Relaxed crystal structures

Lu2Zn17 (R-3m), relaxed in PBE:
{"group": "R-3m", "cell": {"a": 8.905, "c": 13.137}, "sites": [["Lu", "6c", 0, 0, 0.334], ["Zn", "6c", 0, 0, 0.1005], ["Zn", "9d", 0.5, 0, 0.5], ["Zn", "18f", 0.2996, 0, 0], ["Zn", "18h", 0.1615, 0.8385, 0.4851]]}

La2Cu9Al8 (R-3m), relaxed in PBE:
{"group": "R-3m", "cell": {"a": 9.009, "c": 12.767}, "sites": [["La", "6c", 0, 0, 0.3482], ["Al", "6c", 0, 0, 0.1049], ["Cu", "9d", 0.5, 0, 0.5], ["Al", "18f", 0.3025, 0, 0], ["Cu", "18h", 0.1694, 0.8306, 0.4915]]}

Ba2Mg17 (R-3m), relaxed in PBE:
{"group": "R-3m", "cell": {"a": 10.632, "c": 15.572}, "sites": [["Ba", "6c", 0, 0, 0.3379], ["Mg", "6c", 0, 0, 0.098], ["Mg", "9d", 0.5, 0, 0.5], ["Mg", "18f", 0.2933, 0, 0], ["Mg", "18h", 0.1667, 0.8333, 0.4869]]}

La2Pd9Al8 (R-3m), relaxed in PBE:
{"group": "R-3m", "cell": {"a": 9.562, "c": 12.395}, "sites": [["La", "6c", 0, 0, 0.362], ["Al", "6c", 0, 0, 0.108], ["Pd", "9d", 0.5, 0, 0.5], ["Al", "18f", 0.2999, 0, 0], ["Pd", "18h", 0.1685, 0.8315, 0.4811]]}

Sr2Pd9Al8 (R-3m), relaxed in PBE:
{"group": "R-3m", "cell": {"a": 9.609, "c": 12.385}, "sites": [["Sr", "6c", 0, 0, 0.3601], ["Al", "6c", 0, 0, 0.107], ["Pd", "9d", 0.5, 0, 0.5], ["Al", "18f", 0.3027, 0, 0], ["Pd", "18h", 0.1709, 0.8291, 0.4848]]}

Sr2Pd8Al9 (R-3m), relaxed in PBE:
{"group": "R-3m", "cell": {"a": 9.497, "c": 12.693}, "sites": [["Sr", "6c", 0, 0, 0.3447], ["Pd", "6c", 0, 0, 0.1087], ["Al", "9d", 0.5, 0, 0.5], ["Pd", "18f", 0.3119, 0, 0], ["Al", "18h", 0.1743, 0.8257, 0.4916]]}

Y2Co3Zn14 (R-3m), relaxed in PBE:
{"group": "R-3m", "cell": {"a": 8.797, "c": 12.933}, "sites": [["Y", "6c", 0, 0, 0.3343], ["Zn", "6c", 0, 0, 0.1061], ["Co", "9d", 0.5, 0, 0.5], ["Zn", "18f", 0.2926, 0, 0], ["Zn", "18h", 0.1687, 0.8313, 0.4839]]}

La2Pd9Zn2Al6 (R-3m), relaxed in PBE:
{"group": "R-3m", "cell": {"a": 9.597, "c": 12.318}, "sites": [["La", "6c", 0, 0, 0.357], ["Zn", "6c", 0, 0, 0.1058], ["Pd", "9d", 0.5, 0, 0.5], ["Al", "18f", 0.3026, 0, 0], ["Pd", "18h", 0.1669, 0.8331, 0.4827]]}

La2Pd6Cu3Al8 (R-3m), relaxed in PBE:
{"group": "R-3m", "cell": {"a": 9.375, "c": 12.416}, "sites": [["La", "6c", 0, 0, 0.3644], ["Al", "6c", 0, 0, 0.1075], ["Cu", "9d", 0.5, 0, 0.5], ["Al", "18f", 0.2961, 0, 0], ["Pd", "18h", 0.1757, 0.8243, 0.4808]]}

La2Mg2Pd9Al6 (R-3m), relaxed in PBE:
{"group": "R-3m", "cell": {"a": 9.628, "c": 12.464}, "sites": [["La", "6c", 0, 0, 0.3684], ["Mg", "6c", 0, 0, 0.1158], ["Pd", "9d", 0.5, 0, 0.5], ["Al", "18f", 0.3072, 0, 0], ["Pd", "18h", 0.1671, 0.8329, 0.4852]]}

Ca2Mg2Pd6Pt3Al6 (R-3m), relaxed in PBE:
{"group": "R-3m", "cell": {"a": 9.589, "c": 12.367}, "sites": [["Ca", "6c", 0, 0, 0.3647], ["Mg", "6c", 0, 0, 0.119], ["Pt", "9d", 0.5, 0, 0.5], ["Al", "18f", 0.3111, 0, 0], ["Pd", "18h", 0.1657, 0.8343, 0.4863]]}

La2Sc2Pd9Al6 (R-3m), relaxed in PBE:
{"group": "R-3m", "cell": {"a": 9.613, "c": 12.595}, "sites": [["La", "6c", 0, 0, 0.3696], ["Sc", "6c", 0, 0, 0.1144], ["Pd", "9d", 0.5, 0, 0.5], ["Al", "18f", 0.2999, 0, 0], ["Pd", "18h", 0.1674, 0.8326, 0.4783]]}

Sr2Mg2Pd6Pt3Al6 (R-3m), relaxed in PBE:
{"group": "R-3m", "cell": {"a": 9.67, "c": 12.433}, "sites": [["Sr", "6c", 0, 0, 0.3616], ["Mg", "6c", 0, 0, 0.1159], ["Pt", "9d", 0.5, 0, 0.5], ["Al", "18f", 0.3073, 0, 0], ["Pd", "18h", 0.1679, 0.8321, 0.4857]]}
